Relaxed structures from a DFT study of CH3NC(CH2)NCH3 adsorbed on Si-terminated CoSi2(111)

They can include metastable forms and reference structures, such as a clean host or a free molecule. Learned potentials proposed many of the starting structures, and made any amorphous part.

A slab (C4Co36H8N2Si72), relaxed in rev-vdW-DF2 with the first 54 atoms held:
122
Lattice="11.3475 0 0 -5.6737 9.8272 0 0 0 27.5" pbc="T T F"
Si 0 2.184 6
Si 3.783 2.184 6
Si 7.565 2.184 6
Si -1.891 5.46 6
Si 1.891 5.46 6
Si 5.674 5.46 6
Si -3.782 8.735 6
Si 0 8.735 6
Si 3.783 8.735 6
Co 1.891 1.092 6.772
Co 5.674 1.092 6.772
Co 9.456 1.092 6.772
Co 0 4.368 6.772
Co 3.783 4.368 6.772
Co 7.565 4.368 6.772
Co -1.891 7.643 6.772
Co 1.891 7.643 6.772
Co 5.674 7.643 6.772
Si 0 0 7.544
Si 3.783 0 7.544
Si 7.565 0 7.544
Si -1.891 3.276 7.544
Si 1.891 3.276 7.544
Si 5.674 3.276 7.544
Si -3.783 6.552 7.544
Si 0 6.552 7.544
Si 3.783 6.552 7.544
Si 1.891 1.092 9.088
Si 5.674 1.092 9.088
Si 9.456 1.092 9.088
Si 0 4.368 9.088
Si 3.783 4.368 9.088
Si 7.565 4.368 9.088
Si -1.891 7.643 9.088
Si 1.891 7.643 9.088
Si 5.674 7.643 9.088
Co 0 0 9.861
Co 3.783 0 9.861
Co 7.565 0 9.861
Co -1.891 3.276 9.861
Co 1.891 3.276 9.861
Co 5.674 3.276 9.861
Co -3.783 6.552 9.861
Co 0 6.552 9.861
Co 3.783 6.552 9.861
Si 0 2.184 10.633
Si 3.783 2.184 10.633
Si 7.565 2.184 10.633
Si -1.891 5.46 10.633
Si 1.891 5.46 10.633
Si 5.674 5.46 10.633
Si -3.782 8.735 10.633
Si 0 8.735 10.633
Si 3.783 8.735 10.633
Si -1.858 3.257 12.186
Si 1.915 3.262 12.197
Si 5.707 3.261 12.188
Si -3.744 6.53 12.19
Si 0.031 6.527 12.187
Si 3.805 6.534 12.195
Si -5.646 9.824 12.192
Si -1.857 9.809 12.186
Si 1.926 9.806 12.189
Co 3.816 2.168 12.93
Co 7.594 2.163 12.934
Co 5.702 5.449 12.939
Co -3.758 8.723 12.928
Co 0.034 8.716 12.94
Co 3.814 8.723 12.932
Co 0.022 2.181 12.957
Co -1.855 5.43 12.959
Co 1.911 5.44 12.954
Si 1.912 1.084 13.695
Si 5.696 1.075 13.697
Si 9.478 1.082 13.72
Si 3.803 4.356 13.701
Si 7.588 4.35 13.684
Si -1.866 7.627 13.664
Si 1.915 7.629 13.712
Si 5.694 7.635 13.707
Si 0.028 4.357 13.77
Si 7.554 2.15 15.232
Si 3.815 2.172 15.235
Si -3.773 8.734 15.237
Si 3.803 8.739 15.243
Si 0.004 2.184 15.271
Si -1.85 5.444 15.27
Si 1.898 5.449 15.28
Si 5.701 5.458 15.253
Si 0.029 8.73 15.265
Co -1.879 7.646 15.926
Co 1.901 1.085 15.993
Co 5.685 1.081 16.008
Co 9.465 1.103 16.035
Co 7.592 4.347 15.972
Co 3.815 4.373 16.002
Co 1.918 7.644 16.013
Co 5.688 7.641 16.015
Co 0.034 4.358 16.132
Si 1.984 3.245 16.62
Si 9.397 3.246 16.73
Si 5.69 3.273 16.669
Si -3.762 6.557 16.652
Si 0.053 6.578 16.742
Si 3.797 6.56 16.685
Si -5.668 9.817 16.674
Si -1.892 9.825 16.662
Si 1.909 9.82 16.694
N -0.882 4.052 17.993
H 0.118 2.247 18.497
N -0.445 6.34 18.453
C -1.306 5.279 18.654
C -0.185 3.186 18.978
H 0.273 8.188 19.113
H -1.494 8.009 19.29
H 0.708 3.708 19.356
C -2.44 5.302 19.393
C -0.528 7.478 19.365
H 8.321 4.395 19.528
H -0.858 2.959 19.819
H -2.762 6.2 19.918
H -0.392 7.13 20.401

A slab (C4Co36H8N2Si72), relaxed in rev-vdW-DF2 with the first 54 atoms held:
122
Lattice="11.3475 0 0 -5.6737 9.8272 0 0 0 27.5" pbc="T T F"
Si 0 2.184 6
Si 3.783 2.184 6
Si 7.565 2.184 6
Si -1.891 5.46 6
Si 1.891 5.46 6
Si 5.674 5.46 6
Si -3.782 8.735 6
Si 0 8.735 6
Si 3.783 8.735 6
Co 1.891 1.092 6.772
Co 5.674 1.092 6.772
Co 9.456 1.092 6.772
Co 0 4.368 6.772
Co 3.783 4.368 6.772
Co 7.565 4.368 6.772
Co -1.891 7.643 6.772
Co 1.891 7.643 6.772
Co 5.674 7.643 6.772
Si 0 0 7.544
Si 3.783 0 7.544
Si 7.565 0 7.544
Si -1.891 3.276 7.544
Si 1.891 3.276 7.544
Si 5.674 3.276 7.544
Si -3.783 6.552 7.544
Si 0 6.552 7.544
Si 3.783 6.552 7.544
Si 1.891 1.092 9.088
Si 5.674 1.092 9.088
Si 9.456 1.092 9.088
Si 0 4.368 9.088
Si 3.783 4.368 9.088
Si 7.565 4.368 9.088
Si -1.891 7.643 9.088
Si 1.891 7.643 9.088
Si 5.674 7.643 9.088
Co 0 0 9.861
Co 3.783 0 9.861
Co 7.565 0 9.861
Co -1.891 3.276 9.861
Co 1.891 3.276 9.861
Co 5.674 3.276 9.861
Co -3.783 6.552 9.861
Co 0 6.552 9.861
Co 3.783 6.552 9.861
Si 0 2.184 10.633
Si 3.783 2.184 10.633
Si 7.565 2.184 10.633
Si -1.891 5.46 10.633
Si 1.891 5.46 10.633
Si 5.674 5.46 10.633
Si -3.782 8.735 10.633
Si 0 8.735 10.633
Si 3.783 8.735 10.633
Si -1.854 3.262 12.187
Si 1.915 3.262 12.197
Si 5.707 3.255 12.186
Si -3.745 6.529 12.19
Si 0.033 6.532 12.186
Si 3.799 6.529 12.193
Si -5.648 9.817 12.195
Si -1.861 9.805 12.188
Si 1.927 9.807 12.189
Co 3.813 2.163 12.93
Co 7.6 2.164 12.94
Co 5.697 5.444 12.928
Co -3.759 8.716 12.938
Co 0.033 8.721 12.934
Co 3.81 8.715 12.932
Co 0.027 2.177 12.954
Co -1.847 5.444 12.959
Co 1.905 5.442 12.957
Si 1.911 1.08 13.701
Si 5.7 1.082 13.697
Si 9.481 1.079 13.713
Si 3.8 4.354 13.695
Si 7.592 4.355 13.664
Si -1.864 7.632 13.684
Si 1.912 7.63 13.72
Si 5.692 7.63 13.707
Si 0.023 4.349 13.77
Si 3.81 2.162 15.235
Si 5.68 5.452 15.237
Si 3.79 8.716 15.244
Si 0.025 8.763 15.232
Si 0.013 2.184 15.281
Si 7.585 2.162 15.265
Si -1.857 5.432 15.269
Si 1.894 5.458 15.271
Si -3.767 8.713 15.253
Co 7.57 4.356 15.926
Co 1.903 1.062 16.002
Co 5.689 1.088 16.008
Co 9.47 1.069 16.014
Co 3.794 4.363 15.994
Co -1.859 7.631 15.972
Co 1.887 7.631 16.036
Co 5.684 7.633 16.015
Co 0.025 4.344 16.132
Si 1.964 3.212 16.622
Si 9.46 3.217 16.743
Si 5.675 3.278 16.663
Si 7.572 6.531 16.651
Si -0.003 6.62 16.731
Si 3.795 6.552 16.674
Si -1.88 9.816 16.669
Si 1.907 9.817 16.695
Si 5.675 9.811 16.686
N -0.167 5.292 17.993
N -1.933 3.771 18.453
H 1.896 5.332 18.499
C -1.444 5.048 18.653
C 0.931 5.121 18.979
H 8.168 2.231 19.115
H 7.442 3.853 19.283
C 8.383 3.28 19.363
H 0.928 4.086 19.354
C -2.032 6.021 19.387
H -1.54 6.983 19.518
H 0.789 5.816 19.821
H -2.972 5.853 19.909
H 8.748 3.339 20.401

A slab (C4Co36H8N2Si72), relaxed in rev-vdW-DF2 with the first 54 atoms held:
122
Lattice="11.3475 0 0 -5.6737 9.8272 0 0 0 27.5" pbc="T T F"
Si 0 2.184 6
Si 3.783 2.184 6
Si 7.565 2.184 6
Si -1.891 5.46 6
Si 1.891 5.46 6
Si 5.674 5.46 6
Si -3.782 8.735 6
Si 0 8.735 6
Si 3.783 8.735 6
Co 1.891 1.092 6.772
Co 5.674 1.092 6.772
Co 9.456 1.092 6.772
Co 0 4.368 6.772
Co 3.783 4.368 6.772
Co 7.565 4.368 6.772
Co -1.891 7.643 6.772
Co 1.891 7.643 6.772
Co 5.674 7.643 6.772
Si 0 0 7.544
Si 3.783 0 7.544
Si 7.565 0 7.544
Si -1.891 3.276 7.544
Si 1.891 3.276 7.544
Si 5.674 3.276 7.544
Si -3.783 6.552 7.544
Si 0 6.552 7.544
Si 3.783 6.552 7.544
Si 1.891 1.092 9.088
Si 5.674 1.092 9.088
Si 9.456 1.092 9.088
Si 0 4.368 9.088
Si 3.783 4.368 9.088
Si 7.565 4.368 9.088
Si -1.891 7.643 9.088
Si 1.891 7.643 9.088
Si 5.674 7.643 9.088
Co 0 0 9.861
Co 3.783 0 9.861
Co 7.565 0 9.861
Co -1.891 3.276 9.861
Co 1.891 3.276 9.861
Co 5.674 3.276 9.861
Co -3.783 6.552 9.861
Co 0 6.552 9.861
Co 3.783 6.552 9.861
Si 0 2.184 10.633
Si 3.783 2.184 10.633
Si 7.565 2.184 10.633
Si -1.891 5.46 10.633
Si 1.891 5.46 10.633
Si 5.674 5.46 10.633
Si -3.782 8.735 10.633
Si 0 8.735 10.633
Si 3.783 8.735 10.633
Si -1.862 3.26 12.191
Si 1.92 3.254 12.192
Si 5.704 3.261 12.193
Si -3.754 6.534 12.193
Si 0.03 6.534 12.182
Si 3.807 6.538 12.177
Si -5.64 9.814 12.192
Si -1.861 9.81 12.187
Si 1.922 9.811 12.182
Co 0.022 2.172 12.945
Co 3.812 2.165 12.939
Co 1.916 5.43 12.942
Co -3.751 8.72 12.939
Co 0.018 8.725 12.936
Co 3.821 8.73 12.941
Co 7.591 2.174 12.957
Co -1.869 5.443 12.957
Co 5.7 5.445 12.953
Si 1.916 7.63 13.645
Si 1.911 1.081 13.695
Si 5.7 1.072 13.693
Si 9.471 1.075 13.702
Si 0.022 4.364 13.703
Si 3.8 4.359 13.688
Si 7.584 4.358 13.709
Si -1.86 7.632 13.693
Si 5.691 7.634 13.687
Si 3.796 2.168 15.247
Si -3.76 8.733 15.247
Si 0.019 2.175 15.253
Si 7.582 2.186 15.275
Si -1.883 5.446 15.275
Si 5.697 5.447 15.274
Si 1.916 5.465 15.278
Si 0.024 8.722 15.264
Si 3.793 8.713 15.277
Co 1.901 7.641 15.936
Co 1.905 1.085 15.999
Co 5.694 1.087 15.984
Co 9.464 1.09 16
Co 3.802 4.349 15.977
Co 0.007 4.365 16.002
Co 7.576 4.362 16.026
Co -1.876 7.63 15.985
Co 5.7 7.637 15.977
Si 1.902 3.269 16.645
Si -5.661 9.824 16.645
Si -1.872 3.266 16.676
Si 5.667 3.263 16.667
Si 3.813 6.534 16.728
Si -3.774 6.566 16.667
Si 0.023 6.555 16.739
Si -1.886 9.825 16.657
Si 1.902 9.809 16.738
C 1.865 7.665 18.018
N 0.628 6.948 18.31
N 1.868 9.096 18.311
C 3.14 6.928 18.48
H 3.832 7.57 19.044
H 2.929 6.013 19.053
H 7.898 0.854 19.619
H -0.59 5.891 19.634
C 0.162 6.694 19.658
C 1.905 9.629 19.658
H -0.302 7.585 20.116
H 0.917 9.588 20.151
H 0.994 6.366 20.306
H 2.626 9.075 20.283

A slab (C4Co36H8N2Si72), relaxed in rev-vdW-DF2 with the first 54 atoms held:
122
Lattice="11.3475 0 0 -5.6737 9.8272 0 0 0 27.5" pbc="T T F"
Si 0 2.184 6
Si 3.783 2.184 6
Si 7.565 2.184 6
Si -1.891 5.46 6
Si 1.891 5.46 6
Si 5.674 5.46 6
Si -3.782 8.735 6
Si 0 8.735 6
Si 3.783 8.735 6
Co 1.891 1.092 6.772
Co 5.674 1.092 6.772
Co 9.456 1.092 6.772
Co 0 4.368 6.772
Co 3.783 4.368 6.772
Co 7.565 4.368 6.772
Co -1.891 7.643 6.772
Co 1.891 7.643 6.772
Co 5.674 7.643 6.772
Si 0 0 7.544
Si 3.783 0 7.544
Si 7.565 0 7.544
Si -1.891 3.276 7.544
Si 1.891 3.276 7.544
Si 5.674 3.276 7.544
Si -3.783 6.552 7.544
Si 0 6.552 7.544
Si 3.783 6.552 7.544
Si 1.891 1.092 9.088
Si 5.674 1.092 9.088
Si 9.456 1.092 9.088
Si 0 4.368 9.088
Si 3.783 4.368 9.088
Si 7.565 4.368 9.088
Si -1.891 7.643 9.088
Si 1.891 7.643 9.088
Si 5.674 7.643 9.088
Co 0 0 9.861
Co 3.783 0 9.861
Co 7.565 0 9.861
Co -1.891 3.276 9.861
Co 1.891 3.276 9.861
Co 5.674 3.276 9.861
Co -3.783 6.552 9.861
Co 0 6.552 9.861
Co 3.783 6.552 9.861
Si 0 2.184 10.633
Si 3.783 2.184 10.633
Si 7.565 2.184 10.633
Si -1.891 5.46 10.633
Si 1.891 5.46 10.633
Si 5.674 5.46 10.633
Si -3.782 8.735 10.633
Si 0 8.735 10.633
Si 3.783 8.735 10.633
Si -1.86 3.275 12.191
Si 1.913 3.263 12.189
Si 5.697 3.256 12.185
Si -3.752 6.543 12.188
Si 0.018 6.537 12.181
Si 3.801 6.542 12.186
Si -5.642 9.813 12.191
Si -1.875 9.81 12.182
Si 1.893 9.801 12.191
Co 0.028 2.173 12.939
Co 3.801 2.169 12.943
Co 7.593 2.166 12.925
Co 5.689 5.444 12.926
Co 1.909 5.452 12.944
Co 3.797 8.73 12.932
Co -1.866 5.46 12.963
Co -3.753 8.722 12.958
Co -0.011 8.707 12.97
Si 1.915 1.078 13.721
Si 5.689 1.075 13.679
Si 9.479 1.087 13.7
Si 0.019 4.364 13.71
Si 3.794 4.356 13.694
Si 7.58 4.359 13.677
Si 1.894 7.637 13.677
Si 5.692 7.633 13.68
Si -1.887 7.631 13.781
Si 0.037 2.179 15.249
Si 7.6 2.182 15.232
Si 5.643 5.429 15.221
Si 3.808 8.749 15.238
Si 3.795 2.19 15.255
Si 1.917 5.446 15.256
Si -1.875 5.451 15.28
Si -3.777 8.733 15.27
Si -0.042 8.704 15.293
Co 1.91 7.653 15.948
Co 1.921 1.076 16.035
Co 5.7 1.092 15.952
Co 9.497 1.104 16.006
Co 0.02 4.361 16.013
Co 3.782 4.356 16.012
Co 7.559 4.357 15.966
Co 5.67 7.627 15.968
Co -1.931 7.625 16.191
Si 7.605 0.022 16.602
Si 7.491 6.498 16.604
Si -1.889 3.283 16.673
Si 1.891 3.259 16.699
Si 5.687 3.266 16.657
Si 0.082 6.517 16.738
Si 3.789 6.556 16.663
Si -5.663 9.815 16.684
Si 3.834 0.092 16.787
C -1.377 7.9 18.134
C -2.686 7.178 18.17
N -0.19 7.135 18.365
N -1.409 9.29 18.393
H -2.569 6.176 18.612
H -3.462 7.778 18.663
H 0.472 9.598 19.338
C 5.082 0.05 19.44
H 5.01 1.144 19.368
H 1.022 5.941 19.565
C 0.103 6.538 19.658
H -0.706 5.864 20.001
H 0.265 7.308 20.429
H -0.951 9.563 20.436

A slab (C4Co36H8N2Si72), relaxed in rev-vdW-DF2 with the first 54 atoms held:
122
Lattice="11.3475 0 0 -5.6737 9.8272 0 0 0 27.5" pbc="T T F"
Si 0 2.184 6
Si 3.783 2.184 6
Si 7.565 2.184 6
Si -1.891 5.46 6
Si 1.891 5.46 6
Si 5.674 5.46 6
Si -3.782 8.735 6
Si 0 8.735 6
Si 3.783 8.735 6
Co 1.891 1.092 6.772
Co 5.674 1.092 6.772
Co 9.456 1.092 6.772
Co 0 4.368 6.772
Co 3.783 4.368 6.772
Co 7.565 4.368 6.772
Co -1.891 7.643 6.772
Co 1.891 7.643 6.772
Co 5.674 7.643 6.772
Si 0 0 7.544
Si 3.783 0 7.544
Si 7.565 0 7.544
Si -1.891 3.276 7.544
Si 1.891 3.276 7.544
Si 5.674 3.276 7.544
Si -3.783 6.552 7.544
Si 0 6.552 7.544
Si 3.783 6.552 7.544
Si 1.891 1.092 9.088
Si 5.674 1.092 9.088
Si 9.456 1.092 9.088
Si 0 4.368 9.088
Si 3.783 4.368 9.088
Si 7.565 4.368 9.088
Si -1.891 7.643 9.088
Si 1.891 7.643 9.088
Si 5.674 7.643 9.088
Co 0 0 9.861
Co 3.783 0 9.861
Co 7.565 0 9.861
Co -1.891 3.276 9.861
Co 1.891 3.276 9.861
Co 5.674 3.276 9.861
Co -3.783 6.552 9.861
Co 0 6.552 9.861
Co 3.783 6.552 9.861
Si 0 2.184 10.633
Si 3.783 2.184 10.633
Si 7.565 2.184 10.633
Si -1.891 5.46 10.633
Si 1.891 5.46 10.633
Si 5.674 5.46 10.633
Si -3.782 8.735 10.633
Si 0 8.735 10.633
Si 3.783 8.735 10.633
Si -1.861 3.26 12.187
Si 1.92 3.276 12.193
Si 5.702 3.263 12.187
Si -3.754 6.541 12.188
Si 0.032 6.54 12.187
Si 3.805 6.543 12.183
Si -5.654 9.802 12.195
Si -1.85 9.804 12.19
Si 1.921 9.805 12.197
Co 0.028 2.166 12.931
Co 3.809 2.162 12.925
Co 7.591 2.175 12.934
Co -1.867 5.447 12.933
Co 5.698 5.452 12.94
Co -3.749 8.725 12.926
Co 1.914 5.466 12.975
Co 0.034 8.714 12.953
Co 3.798 8.715 12.967
Si 1.912 1.078 13.699
Si 5.698 1.077 13.699
Si 9.477 1.079 13.706
Si 0.019 4.358 13.686
Si 3.804 4.356 13.665
Si 7.583 4.358 13.697
Si -1.867 7.628 13.71
Si 5.697 7.634 13.693
Si 1.911 7.641 13.782
Si 0.028 2.178 15.243
Si 3.805 2.159 15.231
Si 7.59 2.184 15.24
Si -1.904 5.435 15.231
Si -3.749 8.719 15.234
Si 1.918 5.491 15.3
Si 5.705 5.45 15.263
Si 0.01 8.714 15.264
Si 3.78 8.696 15.301
Co 3.807 4.341 15.933
Co 1.91 1.079 16.006
Co 5.686 1.076 16.002
Co 9.496 1.084 16.008
Co 0.017 4.371 15.975
Co 7.578 4.352 16.009
Co -1.86 7.618 16.021
Co 5.71 7.638 15.978
Co 1.877 7.679 16.152
Si 7.598 0.09 16.641
Si 1.914 3.269 16.633
Si -1.869 3.27 16.663
Si 5.679 3.258 16.665
Si -3.765 6.55 16.681
Si 3.854 6.524 16.728
Si -5.643 9.814 16.669
Si -1.894 9.819 16.666
Si -0.053 6.487 16.751
N 1.092 7.095 18.049
H -0.082 8.807 18.498
C 3.439 6.521 18.608
C 1.999 6.174 18.769
H 3.623 7.559 18.94
C 0.604 8.117 19.005
H -0.512 5.445 19.159
H 4.074 5.833 19.182
H 1.455 8.69 19.406
H 0.08 3.799 19.512
N 1.62 5.198 19.49
C 0.236 4.866 19.733
H 0.069 7.636 19.84
H 0.038 5.003 20.81
